Relaxed structures: amorphous Ca50Si50 oxynitride with 47% N

A learned potential made each cell by melting and quenching, and DFT then relaxed it at 0 K.

A cell of the glass, with its volume free (Ca23N26O30Si23), relaxed in r2SCAN+rVV10:
102
Lattice="11.101 0 0 0 11.101 0 0 0 11.101" pbc="T T T"
Ca 5.539 1.381 0.084
O 6.143 5.079 0.071
N 2.252 4.827 0.16
Ca 1.966 7.667 0.192
N 8.666 10.885 0.288
N 10.09 2.187 0.375
N 4.282 10.371 0.433
N 10.879 5.985 0.658
O 1.795 0.323 1.006
Si 8.774 1.288 1.013
O 7.458 2.251 0.991
Ca 2.469 2.623 1.11
O 8.5 7.461 1.188
O 8.576 4.831 1.428
Si 1.213 5.283 1.466
Si 9.423 6.225 1.622
Ca 7.679 9.434 1.816
N 4.582 2.417 2.102
Ca 6.404 4.309 2.056
O 1.779 9.111 2.113
Ca 4.309 8.942 2.336
N 1.906 6.475 2.417
O 0.93 3.97 2.461
Si 1.795 10.758 2.54
Ca 9.822 3.419 2.564
O 9.098 1.133 2.704
Si 4.726 1.096 3.138
O 10.019 6.207 3.11
N 5.992 10.969 3.084
Si 1.737 7.861 3.293
N 3.229 0.046 3.381
N 0.478 0.105 3.367
O 9.251 9.657 3.37
O 5.186 5.931 3.497
O 6.234 8.426 3.664
Si 9.939 11.081 3.726
Ca 4.481 3.813 4.184
O 7.672 6.227 4.242
O 3.025 8.255 4.186
O 7.042 3.671 4.271
O 0.502 7.925 4.343
Ca 0.51 5.443 4.397
Si 6.135 6.877 4.386
Si 6.09 9.952 4.43
Ca 9.359 7.812 4.547
Ca 7.491 1.444 4.825
N 4.651 1.589 4.864
O 9.568 4.253 4.953
Si 3.68 0.226 5.107
Ca 0.743 1.616 5.107
Si 7.987 4.758 5.051
N 9.845 0.508 5.336
O 4.701 10.013 5.406
O 7.258 10.174 5.506
Ca 1.035 9.51 5.786
Ca 3.519 6.987 5.971
N 5.778 7.172 5.988
O 3.653 4.599 6.072
O 2.429 0.245 6.163
O 1.378 3.148 6.498
N 1.267 5.806 6.633
N 7.653 5.1 6.67
O 7.32 2.119 6.911
Si 2.266 4.451 6.952
Ca 9.006 10.314 6.981
Si 6.813 6.525 7.2
Ca 9.821 4.363 7.339
N 10.532 7.94 7.317
Ca 5.717 3.789 7.391
Ca 6.055 9.454 7.355
N 2.172 8.286 7.469
Si 0.908 7.11 7.687
N 7.734 7.881 7.705
Ca 2.228 1.709 8.219
Si 7.563 1.716 8.444
O 5.879 5.934 8.444
Si 9.237 7.732 8.429
N 2.8 4.163 8.571
N 7.635 0.058 8.692
Si 2.797 9.214 8.669
O 9.007 2.602 8.903
N 4.408 9.399 8.856
O 0.234 1.36 9.162
O 6.413 2.533 9.296
N 9.234 6.253 9.348
N 1.028 6.434 9.338
O 9.27 9.152 9.454
N 11.098 4.104 9.579
Si 1.661 4.735 9.658
Si 10.433 2.515 9.864
N 1.902 9.9 9.92
Si 7.96 10.144 10.023
Ca 4.394 5.572 10.128
Si 10.653 5.787 10.066
O 3.191 1.381 10.25
Ca 7.157 6.966 10.437
Ca 7.859 3.927 10.523
Si 4.964 9.199 10.474
N 6.652 9.218 10.577
Ca 10.903 10.772 10.637
Si 2.884 10.995 10.868
O 4.343 7.748 11.073

A cell of the glass, with its volume free (Ca23N26O28Si22), relaxed in r2SCAN+rVV10:
99
Lattice="11.1798 0 0 0 11.1798 0 0 0 11.1798" pbc="T T T"
N 9.42 6.567 0.618
O 4.354 6.888 0.648
N 8.392 4.093 0.65
Si 8.656 10.636 0.657
N 6.934 10.91 0.818
O 3.204 10.417 0.881
Si 6.858 3.656 1.074
N 2.486 1.903 1.191
Si 5.843 6.528 1.164
N 8.982 1.077 1.278
O 1.626 4.488 1.298
Si 10.637 1.498 1.413
Ca 10.396 4.784 1.702
O 0.201 0.017 1.782
O 6.092 5.006 1.821
Si 3.083 0.482 1.863
O 9.352 9.622 1.893
Si 7.365 0.995 2.038
Si 1.604 3.06 2.112
N 6.717 2.52 2.304
Ca 4.476 2.971 2.274
Ca 2.72 6.369 2.266
O 6.31 7.643 2.267
N 0.004 2.665 2.487
Ca 5.477 9.876 2.581
Ca 8.655 7.438 2.687
Si 10.538 10.311 2.966
N 3.923 0.512 3.255
N 7.215 0.176 3.541
O 2.405 3.226 3.573
O 2.974 8.209 3.628
O 9.972 5.678 3.712
N 0.275 9.153 3.714
N 4.061 5.397 3.79
N 9.927 0.191 4.155
Ca 6.92 4.104 4.151
Ca 5.065 7.324 4.409
Si 1.58 8.369 4.441
Si 8.426 0.876 4.476
O 8.501 2.509 4.611
Si 3.488 4.121 4.63
Ca 10.674 2.673 4.706
O 4.818 3.012 4.725
O 1.03 6.792 4.682
O 7.254 6.505 4.763
Ca 5.434 0.651 4.971
Si 10.812 6.045 5.04
Ca 2.546 1.396 5.1
O 5.472 9.444 5.285
O 0.108 4.636 5.804
Ca 11.078 10.306 5.892
O 1.808 8.968 5.987
O 7.873 0.599 6.097
N 2.736 3.788 6.107
O 0.582 1.263 6.181
Si 7.987 6.388 6.194
N 9.715 6.804 6.158
Ca 7.333 9.559 6.407
O 7.697 4.812 6.689
N 3.927 0.796 6.825
Ca 3.881 9.604 6.897
Ca 4.745 3.014 6.99
Si 1.408 4.289 6.967
N 7.671 7.494 7.462
N 9.625 9.504 7.519
Si 8.212 1.235 7.598
Si 9.392 7.845 7.605
Si 0.393 1.582 7.797
O 1.464 5.646 7.827
N 0.518 3.255 8.047
Ca 10.334 5.174 8.085
N 9.872 0.994 8.173
N 7.395 2.543 8.157
Ca 1.651 7.751 8.169
Si 7.333 4.242 8.266
Si 3.308 0.882 8.416
O 3.987 7.968 8.431
O 7.657 11.077 8.514
N 5.659 4.579 8.582
N 1.602 0.806 8.718
O 10.378 7.281 8.752
Si 9.308 10.58 8.786
Ca 5.812 6.866 8.903
N 3.921 2.395 9.15
N 8.444 4.929 9.332
O 4.018 10.816 9.269
Si 5.057 3.472 9.688
Ca 5.833 0.658 10.095
Ca 9.077 2.551 10.197
Ca 1.77 2.944 10.181
O 1.459 8.732 10.216
N 9.495 10.239 10.412
Ca 3.608 8.814 10.503
Ca 1.184 10.892 10.735
Ca 10.577 8.168 10.795
Si 8.364 5.585 10.939
O 6.821 6.415 10.997
O 11.075 1.905 11.06
N 5.715 3.069 11.122

A cell of the glass, with its volume free (Ca23N26O30Si23), relaxed in r2SCAN+rVV10:
102
Lattice="11.2142 0 0 0 11.2142 0 0 0 11.2142" pbc="T T T"
Si 9.445 8.983 0.117
O 7.849 8.843 0.236
N 10.006 10.578 0.232
Ca 2.178 5.1 0.358
Si 1.873 1.951 0.478
N 6.363 5.061 0.503
Ca 6.26 10.662 0.63
N 3.174 3.05 0.727
N 3.844 9.632 0.788
O 9.22 2.587 0.995
O 0.544 2.848 1.078
N 10.355 7.575 1.134
N 5.443 1.516 1.248
N 1.046 9.756 1.519
N 2.5 0.823 1.649
Si 3.926 1.901 1.806
Ca 9.684 5.119 1.824
Si 2.673 10.336 1.794
Si 10.703 10.653 1.8
Si 10.478 2.328 1.991
Si 6.634 5.65 2.049
Ca 7.371 2.079 2.26
Ca 4.027 7.693 2.272
N 2.595 5.873 2.446
Si 0.134 8.487 2.375
N 10.751 0.859 2.654
O 7.164 10.835 2.704
O 7.638 4.619 2.826
N 6.178 7.035 2.769
Ca 7.877 8.737 2.754
N 10.09 9.486 2.887
O 10.135 3.305 3.292
N 3.176 10.069 3.421
O 3.92 2.079 3.501
Si 1.459 6.295 3.601
N 11.117 5.603 3.655
N 1.21 8.003 3.66
Ca 5.303 0.138 3.805
Ca 1.523 0.912 3.934
Ca 3.414 4.24 3.856
Si 11.174 4.085 4.409
Ca 9.19 11.018 4.432
O 7.479 1.865 4.523
Si 2.42 9.01 4.503
O 1.272 3.122 4.597
Ca 8.208 3.984 4.98
O 2.088 5.779 5.108
N 8.17 8.782 5.1
Ca 6.216 7.405 5.268
O 4.705 5.593 5.372
N 3.527 8.073 5.379
Ca 9.595 6.941 5.473
O 1.66 9.924 5.668
O 11.021 0.477 5.78
O 10.323 4.121 5.808
Si 3.406 6.462 5.828
O 5.493 0.928 6.033
Si 7.094 1.295 5.997
O 7.674 5.804 6.027
Ca 3.622 1.877 6.531
Si 7.784 9.544 6.538
N 7.96 0.02 6.556
Si 0.758 10.816 6.769
Ca 0.11 2.418 6.976
O 7.308 2.662 6.993
O 6.325 9.113 7.189
O 3.957 3.791 7.324
Ca 6.049 4.859 7.273
N 1.844 0.732 7.464
N 3.111 6.308 7.536
O 10.608 7.118 7.478
Ca 2.452 8.62 7.625
O 8.739 8.983 7.847
O 1.342 4.057 8.027
N 0.236 9.722 7.956
Si 2.816 4.653 8.05
Si 10.277 8.535 8.2
Ca 5.923 11.187 8.254
Ca 10.541 5.046 8.41
O 9.565 2.836 8.512
Si 7.924 2.666 8.584
O 5.612 6.495 8.818
O 4.042 1.414 8.913
Si 2.546 0.75 9.033
Si 4.023 6.56 9.059
N 7.108 3.976 9.27
Ca 7.033 8.154 9.251
O 7.558 1.299 9.388
O 2.93 10.315 9.371
O 3.465 5.027 9.594
N 3.352 7.836 9.86
N 10.17 8.234 9.915
O 5.476 9.707 9.889
N 1.407 1.227 10.225
Ca 9.88 1.399 10.309
Ca 0.846 9.895 10.341
O 0.37 5.795 10.416
Si 3.95 9.331 10.352
Ca 5.063 2.982 10.511
Si 7.505 4.993 10.514
N 8.957 5.769 10.581
Si 10.353 6.744 10.782

A cell of the glass, with its volume free (Ca23N26O30Si23), relaxed in r2SCAN+rVV10:
102
Lattice="11.0105 0 0 0 11.0105 0 0 0 11.0105" pbc="T T T"
Si 6.174 0.806 0.449
N 3.814 3.896 0.422
Ca 8.374 5.638 0.384
O 3.034 9.563 0.485
Ca 9.459 9.224 0.56
Ca 9.04 1.899 0.683
Si 3.758 2.23 0.813
Ca 1.419 3.759 1.074
N 4.796 6.607 1.145
O 7.48 0.561 1.511
O 5.213 1.68 1.506
Ca 1.506 10.998 1.472
Si 4.073 5.133 1.643
O 8.239 3.668 1.671
O 2.591 2.033 1.956
Ca 0.456 6.95 2.008
Ca 6.607 7.853 2.141
O 0.157 9.082 2.152
N 2.515 5.556 2.36
N 9.531 5.836 2.533
Ca 3.589 8.69 2.5
N 10.709 3.043 2.611
Si 9.419 4.129 2.738
N 5.76 9.943 2.712
N 8.642 9.491 2.783
Si 7.36 10.547 2.837
O 4.948 4.4 2.867
O 10.776 0.359 2.966
Ca 6.597 2.828 3.085
Si 10.257 9.763 3.319
O 2.339 10.322 3.584
Si 10.993 1.795 3.73
O 7.064 6.417 3.69
Ca 3.581 2.918 3.913
Si 2.385 5.954 4.024
Si 8.6 6.014 4
O 1.213 7.027 4.198
Si 5.433 10.663 4.244
N 7.107 0.481 4.311
N 8.611 4.23 4.309
O 3.868 7.006 4.417
N 4.308 0.831 4.622
Si 2.704 0.318 4.802
N 1.437 1.859 4.767
N 9.693 1.659 4.87
Ca 5.586 5.361 4.892
O 10.462 9.462 4.88
N 2.392 4.679 5.146
O 5.661 3.19 5.199
O 9.061 6.856 5.259
N 5.392 9.322 5.295
Si 8.257 0.934 5.515
Si 9.267 3.215 5.5
Si 4.49 7.983 5.625
Si 1.456 3.405 5.875
O 10.715 3.783 6.087
Ca 0.02 7.444 6.105
Ca 0.129 0.065 6.253
Ca 7.875 8.587 6.257
N 7.986 2.465 6.431
N 2.503 10.842 6.414
O 5.526 6.972 6.561
Si 6.328 2.992 6.658
O 8.537 10.814 6.656
N 3.479 8.152 7.008
Ca 4.927 10.808 7.115
N 1.984 3.314 7.441
O 6.277 4.392 7.467
Si 2.477 9.523 7.459
Ca 2.826 5.448 7.563
O 0.97 8.971 7.617
O 5.715 1.833 7.65
N 9.405 7.545 7.963
Si 4.919 7.805 8.035
N 6.164 8.932 8.256
O 0.292 0.575 8.421
O 0.826 6.099 8.429
Ca 7.565 6.092 8.352
Ca 2.46 1.424 8.499
Ca 10.961 3.885 8.506
Ca 7.778 1.037 8.587
Ca 10.165 9.501 8.814
N 3.26 10.009 8.885
Si 10.395 6.737 9.116
N 4.454 6.802 9.291
O 9.494 2.134 9.483
O 9.518 5.338 9.518
Ca 5.407 3.467 9.587
Si 10.872 1.314 9.783
O 8.144 10.085 9.814
Ca 2.177 7.91 9.929
Si 6.72 9.241 9.859
O 0.885 2.493 10.232
O 6.464 5.261 10.3
Si 3.86 10.514 10.385
N 3.572 1.179 10.531
O 6.85 1.898 10.473
N 10.859 7.634 10.517
Si 5.563 6.629 10.637
N 5.609 10.417 10.62
N 6.911 7.787 10.758
O 10.633 0.209 10.964

A cell of the glass, with its volume free (Ca22N26O29Si23), relaxed in r2SCAN+rVV10:
100
Lattice="10.9152 0 0 0 10.9152 0 0 0 10.9152" pbc="T T T"
Si 7.588 4.692 0.068
N 6.531 6.224 0.257
Ca 10.63 9.297 0.326
Ca 9.204 2.211 0.379
N 5.776 10.841 0.761
Ca 2.036 0.995 0.861
O 0.23 4.411 0.915
O 1.559 7.355 0.89
Ca 5.258 2.385 1.165
Si 2.877 8.292 1.163
N 8.796 0.043 1.271
Ca 2.45 4.709 1.327
N 7.207 8.613 1.395
N 8.452 4.245 1.487
Si 7.26 10.306 1.451
O 4.746 4.693 1.585
O 9.85 6.569 1.692
O 0.021 1.355 1.827
Si 5.494 6.13 1.766
N 2.592 9.859 1.781
Si 9.939 4.92 1.902
N 4.075 7.286 2.062
N 3.134 2.366 2.412
Si 9.936 0.205 2.54
Ca 4.882 9.423 2.737
N 10.857 9.646 2.818
Ca 8.298 7.551 3.034
N 6.463 6.087 3.139
Ca 0.563 7.23 3.112
O 6.875 10.531 3.125
Si 1.662 9.901 3.208
O 6.228 2.372 3.369
O 10.268 4.621 3.492
Ca 4.191 4.113 3.744
Ca 7.785 4.062 3.697
Si 3.331 7.2 3.828
Si 6.196 0.856 3.922
Si 3.173 1.474 3.869
Ca 0.41 2.424 3.853
O 4.602 0.424 4.01
N 2.466 5.744 4
N 9.478 0.832 4.054
N 2.315 8.555 4.055
N 1.871 0.397 4.168
Si 5.976 6.405 4.72
N 4.689 7.496 4.897
O 9.878 7.476 4.891
N 3.371 2.543 5.214
Ca 10.261 9.794 5.278
O 6.968 0.799 5.366
Si 8.621 1.302 5.409
O 5.652 4.946 5.445
O 7.38 6.951 5.396
O 8.448 2.916 5.477
Ca 0.464 5.354 5.49
Ca 3.027 10.054 5.894
Si 8.868 7.086 6.127
Ca 5.821 2.729 6.239
O 0.759 3.105 6.166
Ca 3.55 6.005 6.43
Si 2.321 2.667 6.543
O 9.274 5.617 6.705
N 9.239 0.613 6.826
O 0.892 9.458 6.781
O 4.827 0.275 6.928
O 1.493 6.763 6.91
N 8.54 8.266 7.277
Ca 9.478 3.421 7.425
O 2.868 4.012 7.424
Ca 6.599 9.929 7.495
N 2.458 1.355 7.622
Si 1.17 8.127 7.701
O 7.212 3.48 7.862
Ca 7.189 5.672 8.035
Ca 0.502 0.41 8.104
Si 4.04 1.035 8.143
O 4.89 5.336 8.251
O 2.69 8.611 8.292
Si 8.745 0.706 8.477
N 4.829 2.544 8.612
Si 3.94 4.04 8.7
Si 9.371 8.521 8.708
N 7.132 0.935 8.813
N 0.032 7.969 8.932
O 9.803 1.806 9.133
Si 6.578 2.526 9.062
O 9.341 10.153 9.094
N 4.055 10.832 9.443
N 6.176 8.687 9.635
Si 2.817 9.657 9.583
O 8.622 5.109 9.757
Ca 4.42 6.673 9.94
O 1.414 10.357 10.001
O 3.219 4.505 10.067
O 8.701 7.841 10.113
Ca 10.567 6.151 10.342
Si 5.171 9.873 10.413
N 6.802 3.243 10.565
N 3.734 8.728 10.681
Si 7.158 7.884 10.801
